Relaxed structures from a DFT study of these cases:
- a 2-atom Pd cluster on W(110)
- a single Pd adatom on W(110)
- a 3-atom Pd cluster on W(110)
- a 4-atom Pd cluster on W(110)
- a 5-atom Pd cluster on W(110)
- a 6-atom Pd cluster on W(110)

They can include metastable forms and reference structures, such as a clean host or a free molecule. Learned potentials proposed many of the starting structures, and made any amorphous part.

A slab (Pd6W96), relaxed in PBEsol with the first 48 atoms held:
102
Lattice="10.9275 -7.7269 0 7.285 10.3025 0 0 0 25.1433" pbc="T T F"
W 7.285 -5.151 1.995
W 10.017 -5.151 1.995
W 3.643 -2.575 1.995
W 6.375 -2.575 1.995
W 9.106 -2.575 1.995
W 11.838 -2.575 1.995
W 0 0 1.995
W 2.732 0 1.995
W 5.464 0 1.995
W 8.195 0 1.995
W 10.927 0 1.995
W 13.659 0 1.995
W 1.821 2.575 1.995
W 4.553 2.575 1.995
W 7.285 2.575 1.995
W 10.017 2.575 1.995
W 12.749 2.575 1.995
W 15.481 2.575 1.995
W 3.643 5.151 1.995
W 6.375 5.151 1.995
W 9.106 5.151 1.995
W 11.838 5.151 1.995
W 5.464 7.727 1.995
W 8.195 7.727 1.995
W 9.106 -6.439 4.227
W 5.464 -3.863 4.227
W 8.195 -3.863 4.227
W 10.927 -3.863 4.227
W 1.821 -1.288 4.227
W 4.553 -1.288 4.227
W 7.285 -1.288 4.227
W 10.017 -1.288 4.227
W 12.749 -1.288 4.227
W 0.911 1.288 4.227
W 3.643 1.288 4.227
W 6.375 1.288 4.227
W 9.106 1.288 4.227
W 11.838 1.288 4.227
W 14.57 1.288 4.227
W 2.732 3.863 4.227
W 5.464 3.863 4.227
W 8.195 3.863 4.227
W 10.927 3.863 4.227
W 13.659 3.863 4.227
W 4.553 6.439 4.227
W 7.285 6.44 4.227
W 10.017 6.44 4.227
W 6.375 9.015 4.227
W 10.046 -5.144 6.448
W 8.17 -0.014 6.437
W 10.903 -0.013 6.438
W 13.631 -0.007 6.443
W 16.362 -0.007 6.448
W 1.849 2.583 6.443
W 4.577 2.589 6.438
W 7.311 2.589 6.437
W 11.862 5.158 6.448
W 10.904 7.72 6.449
W 7.311 -5.14 6.45
W 6.359 -2.568 6.468
W 9.095 -2.575 6.456
W 11.836 -2.577 6.452
W 2.724 -0.002 6.496
W 5.447 -0.001 6.483
W 10.034 2.577 6.483
W 12.757 2.578 6.496
W 15.482 2.578 6.499
W 9.121 5.144 6.468
W 3.644 5.153 6.452
W 6.385 5.151 6.456
W 8.169 7.716 6.45
W 7.283 10.301 6.499
W 5.469 -3.853 8.604
W 10.964 -3.855 8.605
W 8.215 -3.842 8.607
W 9.977 -1.302 8.598
W 12.712 -1.299 8.601
W 15.444 -1.296 8.605
W 9.054 1.223 8.625
W 6.426 1.353 8.626
W 2.768 3.875 8.601
W 5.503 3.878 8.598
W 7.266 6.417 8.607
W 10.011 6.428 8.604
W 9.219 -6.364 8.675
W 4.455 -1.344 8.68
W 7.241 -1.281 8.653
W 11.747 1.207 8.668
W 14.456 1.214 8.676
W 17.189 1.213 8.675
W 1.024 1.361 8.676
W 3.733 1.369 8.668
W 8.24 3.857 8.652
W 11.026 3.92 8.68
W 13.765 3.933 8.677
W 9.001 8.945 8.677
Pd 0.011 -0.006 10.589
Pd 2.763 -0.014 10.602
Pd 5.548 -0.008 10.574
Pd 9.935 2.582 10.573
Pd 12.722 2.588 10.602
Pd 15.473 2.58 10.589

A slab (Pd6W96), relaxed in RPBE with the first 48 atoms held:
102
Lattice="11.0765 -7.8323 0 7.3843 10.443 0 0 0 25.4863" pbc="T T F"
W 7.384 -5.222 2.023
W 10.153 -5.222 2.023
W 3.692 -2.61 2.023
W 6.462 -2.61 2.023
W 9.231 -2.61 2.023
W 12 -2.61 2.023
W 0 0 2.023
W 2.769 0 2.023
W 5.538 0 2.023
W 8.307 0 2.023
W 11.076 0 2.023
W 13.846 0 2.023
W 1.846 2.61 2.023
W 4.615 2.61 2.023
W 7.384 2.61 2.023
W 10.153 2.61 2.023
W 12.923 2.61 2.023
W 15.692 2.61 2.023
W 3.693 5.222 2.023
W 6.462 5.222 2.023
W 9.231 5.222 2.023
W 12 5.222 2.023
W 5.538 7.832 2.023
W 8.307 7.832 2.023
W 9.231 -6.527 4.284
W 5.538 -3.916 4.284
W 8.307 -3.916 4.284
W 11.076 -3.916 4.284
W 1.846 -1.306 4.284
W 4.615 -1.306 4.284
W 7.384 -1.306 4.284
W 10.153 -1.306 4.284
W 12.923 -1.306 4.284
W 0.923 1.306 4.284
W 3.692 1.306 4.284
W 6.462 1.306 4.284
W 9.231 1.306 4.284
W 12 1.306 4.284
W 14.769 1.306 4.284
W 2.769 3.916 4.284
W 5.538 3.916 4.284
W 8.307 3.916 4.284
W 11.076 3.916 4.284
W 13.846 3.916 4.284
W 4.615 6.527 4.284
W 7.384 6.527 4.284
W 10.153 6.527 4.284
W 6.462 9.138 4.284
W 11.993 -2.592 6.545
W 11.081 0.014 6.533
W 13.85 -0.006 6.543
W 7.391 2.62 6.533
W 10.162 2.631 6.513
W 12.929 2.602 6.535
W 15.69 2.596 6.523
W 6.457 5.222 6.546
W 9.22 5.232 6.537
W 11.989 5.206 6.514
W 14.765 5.208 6.541
W 5.538 7.827 6.543
W 8.304 7.843 6.547
W 11.069 7.822 6.538
W 11.08 -7.818 6.563
W 10.148 -5.208 6.591
W 12.92 -5.218 6.581
W 6.457 -2.626 6.567
W 9.223 -2.606 6.602
W 2.78 0.001 6.576
W 5.549 -0.01 6.6
W 8.314 0.007 6.566
W 4.623 2.595 6.571
W 3.69 5.212 6.551
W 12.931 -1.29 8.717
W 12.026 1.317 8.716
W 14.782 1.286 8.723
W 17.531 1.302 8.727
W 9.303 1.423 8.699
W 2.773 3.922 8.73
W 5.553 3.917 8.727
W 8.307 3.949 8.719
W 11.069 3.923 8.701
W 13.839 3.872 8.707
W 12.854 6.413 8.707
W 4.612 6.52 8.731
W 7.374 6.536 8.733
W 10.126 6.519 8.718
W 9.218 9.137 8.73
W 12.004 -6.512 8.786
W 8.242 -3.996 8.832
W 11.074 -3.805 8.81
W 4.575 -1.397 8.808
W 7.381 -1.329 8.845
W 10.195 -1.21 8.804
W 3.728 1.273 8.798
W 6.532 1.368 8.802
W 16.568 3.849 8.751
Pd 8.451 0.154 10.741
Pd 10.221 -5.327 10.752
Pd 6.329 -2.789 10.767
Pd 9.204 -2.572 10.845
Pd 5.579 -0.021 10.801
Pd 7.384 -1.291 12.694

A slab (Pd6W96), relaxed in PBEsol with the first 48 atoms held:
102
Lattice="10.9275 -7.7269 0 7.285 10.3025 0 0 0 25.1433" pbc="T T F"
W 7.285 -5.151 1.995
W 10.017 -5.151 1.995
W 3.643 -2.575 1.995
W 6.375 -2.575 1.995
W 9.106 -2.575 1.995
W 11.838 -2.575 1.995
W 0 0 1.995
W 2.732 0 1.995
W 5.464 0 1.995
W 8.195 0 1.995
W 10.927 0 1.995
W 13.659 0 1.995
W 1.821 2.575 1.995
W 4.553 2.575 1.995
W 7.285 2.575 1.995
W 10.017 2.575 1.995
W 12.749 2.575 1.995
W 15.481 2.575 1.995
W 3.643 5.151 1.995
W 6.375 5.151 1.995
W 9.106 5.151 1.995
W 11.838 5.151 1.995
W 5.464 7.727 1.995
W 8.195 7.727 1.995
W 9.106 -6.439 4.227
W 5.464 -3.863 4.227
W 8.195 -3.863 4.227
W 10.927 -3.863 4.227
W 1.821 -1.288 4.227
W 4.553 -1.288 4.227
W 7.285 -1.288 4.227
W 10.017 -1.288 4.227
W 12.749 -1.288 4.227
W 0.911 1.288 4.227
W 3.643 1.288 4.227
W 6.375 1.288 4.227
W 9.106 1.288 4.227
W 11.838 1.288 4.227
W 14.57 1.288 4.227
W 2.732 3.863 4.227
W 5.464 3.863 4.227
W 8.195 3.863 4.227
W 10.927 3.863 4.227
W 13.659 3.863 4.227
W 4.553 6.439 4.227
W 7.285 6.44 4.227
W 10.017 6.44 4.227
W 6.375 9.015 4.227
W 10.933 0.015 6.442
W 7.292 2.585 6.441
W 10.026 2.597 6.42
W 12.756 2.566 6.445
W 15.479 2.56 6.431
W 11.827 5.136 6.422
W 14.566 5.137 6.449
W 9.096 5.162 6.447
W 10.919 7.717 6.446
W 10.932 -7.713 6.472
W 10.012 -5.138 6.5
W 12.746 -5.149 6.491
W 6.369 -2.592 6.474
W 9.101 -2.571 6.51
W 11.834 -2.558 6.454
W 2.741 0.002 6.487
W 5.473 -0.01 6.508
W 8.203 0.008 6.473
W 13.664 -0.006 6.451
W 4.559 2.559 6.48
W 3.64 5.141 6.461
W 6.37 5.151 6.454
W 5.464 7.722 6.452
W 8.192 7.738 6.456
W 12.76 -1.272 8.602
W 11.868 1.3 8.601
W 14.585 1.267 8.605
W 9.184 1.414 8.58
W 13.651 3.816 8.593
W 16.347 3.787 8.63
W 2.736 3.866 8.616
W 5.477 3.865 8.612
W 8.194 3.898 8.603
W 10.92 3.87 8.585
W 12.674 6.318 8.587
W 4.551 6.431 8.613
W 7.274 6.448 8.615
W 9.986 6.432 8.603
W 6.37 9.01 8.611
W 9.092 9.017 8.615
W 11.831 -6.416 8.673
W 8.129 -3.948 8.707
W 10.93 -3.746 8.69
W 4.508 -1.386 8.687
W 7.282 -1.312 8.712
W 10.062 -1.184 8.683
W 3.686 1.249 8.685
W 6.448 1.357 8.681
Pd 9.984 -5.182 10.571
Pd 6.258 -2.762 10.589
Pd 5.557 -0.062 10.62
Pd 8.342 0.151 10.564
Pd 9.041 -2.505 10.67
Pd 7.281 -1.272 12.438
